Relaxed structures: Zn0.375Cd0.625S0.0625Se0.9375/AlAs0.5Sb0.5 on ZnS0.25Te0.75(110)

Each layer is strained to the substrate's lattice, and an alloy is one quasirandom cell.

Bulk Zn0.375Cd0.625S0.0625Se0.9375, strained in its (110) plane (10 Cd, 1 S, 15 Se and 6 Zn atoms), relaxed in r2SCAN+rVV10:
32
Lattice="8.3552 0 0 0 11.816 0 0 0 8.3911" pbc="T T T"
Zn 4.182 0.104 1.092
Zn 8.351 0.093 1.093
Cd 4.181 5.833 1.079
Zn 8.351 5.835 1.094
Se 2.09 10.583 1.06
Se 6.265 10.585 1.062
Se 1.971 4.387 1.17
Se 6.384 4.378 1.16
Se 4.189 1.614 3.033
Se 8.348 7.294 3.043
Zn 2.05 2.878 3.111
Cd 2.042 8.93 3.107
Cd 6.312 8.941 3.102
Se 8.344 1.486 3.156
Zn 6.305 2.931 3.161
Se 4.183 7.425 3.16
S 6.273 4.249 5.109
Se 2.09 4.264 5.13
Cd 4.174 0.075 5.189
Zn 8.354 0.065 5.202
Cd 4.243 5.778 5.201
Cd 8.298 5.793 5.212
Se 1.97 10.444 5.246
Se 6.382 10.445 5.245
Se 8.339 1.303 7.333
Cd 6.313 2.966 7.311
Se 4.185 7.357 7.321
Se 4.192 1.433 7.445
Cd 2.041 2.913 7.384
Cd 2.042 8.905 7.392
Cd 6.312 8.919 7.399
Se 8.347 7.22 7.454

Bulk AlAs0.5Sb0.5, strained in its (110) plane (16 Al, 8 As and 8 Sb atoms), relaxed in r2SCAN+rVV10:
32
Lattice="8.3552 0 0 0 11.816 0 0 0 8.3692" pbc="T T T"
Al 4.059 0.009 0.93
Al 0.011 5.792 0.942
Al 0.104 0.117 1.035
As 2.055 4.369 1.016
As 6.307 4.375 1.004
Al 4.176 5.681 1.036
As 2.044 10.405 0.997
Sb 6.294 10.396 1.008
Al 6.388 2.955 3.017
Al 2.082 8.984 3.01
As 0.042 1.532 3.098
Sb 4.153 1.528 3.109
Al 1.982 3.052 3.133
Sb 0.038 7.327 3.111
Sb 4.132 7.325 3.099
Al 6.264 8.863 3.141
Al 0.01 0.228 5.233
Al 4.045 5.787 5.233
As 2.041 4.357 5.267
Sb 6.295 4.379 5.256
Al 0.116 5.9 5.349
Sb 2.055 10.39 5.262
Sb 6.306 10.397 5.276
Al 4.175 0.123 5.364
Al 2.075 2.955 7.337
Al 6.395 8.741 7.33
As 0.03 1.537 7.357
As 4.141 1.55 7.371
Al 6.272 2.857 7.429
As 0.05 7.317 7.368
Sb 4.147 7.332 7.357
Al 1.976 8.862 7.436

A superlattice of the two layers (32 Al, 16 As, 20 Cd, 2 S, 16 Sb, 30 Se and 12 Zn atoms), relaxed in r2SCAN:
128
Lattice="8.3552 0 0 0 11.816 0 0 0 33.5206" pbc="T T T"
Zn 0.005 0.118 0.894
Zn 4.174 0.091 0.874
Zn 0.001 5.817 0.918
Se 6.291 10.474 0.949
Se 1.957 4.238 1.039
Cd 4.185 5.725 1.045
Se 2.065 10.474 0.973
Se 6.404 4.229 1.109
Se 4.193 1.441 2.967
Zn 2.049 2.707 3.02
Se 8.341 7.129 2.992
Cd 2.041 8.767 3.026
Cd 6.313 8.802 3.01
Se 8.345 1.323 3.102
Zn 6.312 2.764 3.133
Se 4.192 7.274 3.185
Se 2.092 4.104 5.037
S 6.274 4.093 5.069
Zn 0.003 11.729 5.15
Cd 4.172 11.733 5.136
Cd 4.241 5.623 5.215
Cd 8.304 5.641 5.164
Se 1.968 10.279 5.174
Se 6.385 10.29 5.168
Se 8.348 1.143 7.289
Cd 2.044 2.769 7.313
Cd 6.315 2.802 7.273
Se 4.185 7.199 7.331
Cd 2.042 8.752 7.337
Cd 6.315 8.761 7.326
Se 4.188 1.273 7.394
Se 8.349 7.059 7.408
Zn 8.352 5.674 9.442
Se 2.091 10.412 9.412
Se 6.266 10.421 9.385
Zn 8.353 11.743 9.441
Zn 4.181 11.755 9.432
Se 1.974 4.222 9.514
Se 6.384 4.215 9.515
Cd 4.182 5.684 9.488
Se 4.19 1.441 11.38
Se 8.35 7.142 11.388
Cd 6.316 8.802 11.442
Se 8.345 1.309 11.518
Zn 2.05 2.702 11.454
Zn 6.307 2.761 11.514
Cd 2.044 8.786 11.485
Se 4.189 7.277 11.576
Se 2.093 4.059 13.487
S 6.271 4.061 13.463
Cd 8.31 5.579 13.51
Cd 4.232 5.577 13.573
Se 1.972 10.286 13.643
Se 6.38 10.298 13.597
Zn 0.005 11.73 13.593
Cd 4.17 11.739 13.552
Se 0.01 1.27 15.72
Se 0.027 7.104 15.713
Se 4.15 7.132 15.741
Se 4.165 1.359 15.796
Cd 6.303 2.961 15.796
Cd 6.291 8.763 15.771
Cd 2.051 2.961 15.911
Cd 2.062 8.853 15.889
Al 4.077 0.077 17.843
As 6.285 4.554 17.847
Al 4.178 5.858 17.808
Al 8.353 5.883 17.813
Al 0.086 0.152 17.904
As 2.069 4.567 17.945
As 2.063 10.531 17.879
Sb 6.278 10.479 17.881
Al 6.379 3.113 19.831
As 0.037 1.689 19.884
Sb 4.153 1.688 19.942
Sb 0.04 7.483 19.935
Sb 4.128 7.48 19.885
Al 2.083 9.135 19.873
Al 1.986 3.209 19.996
Al 6.261 8.994 20.019
Al 0.006 0.387 22.033
Al 4.042 5.923 22.021
As 2.037 4.5 22.125
Sb 6.296 4.523 22.08
Sb 2.051 10.55 22.106
Sb 6.308 10.554 22.128
Al 4.175 0.274 22.193
Al 0.115 6.044 22.172
Sb 4.149 7.482 24.143
As 0.027 1.684 24.165
As 4.143 1.698 24.199
Al 2.074 3.096 24.183
As 0.05 7.466 24.193
Al 6.398 8.893 24.175
Al 6.273 3.008 24.256
Al 1.977 9.013 24.266
Al 4.061 0.16 26.126
Al 0.01 5.938 26.137
Al 0.097 0.265 26.211
As 2.056 4.522 26.215
As 6.305 4.525 26.198
Al 4.176 5.83 26.197
Sb 6.29 10.536 26.232
As 2.043 10.557 26.191
Al 6.382 3.117 28.22
Al 2.085 9.117 28.188
As 0.042 1.702 28.255
Sb 4.15 1.682 28.302
Al 1.987 3.217 28.336
Sb 4.125 7.449 28.272
Sb 0.041 7.462 28.31
Al 6.257 8.98 28.353
Al 0.004 0.363 30.349
Al 4.046 5.951 30.441
Sb 2.05 10.532 30.424
Al 4.177 0.255 30.538
As 2.034 4.519 30.487
Sb 6.295 4.544 30.471
Sb 6.31 10.537 30.469
Al 0.105 6.077 30.578
As 0.016 1.6 32.476
As 4.16 1.651 32.544
Al 2.062 2.989 32.458
Sb 4.167 7.534 32.53
Al 6.29 2.919 32.565
As 0.025 7.461 32.622
Al 6.402 8.941 32.563
Al 1.967 8.971 32.569
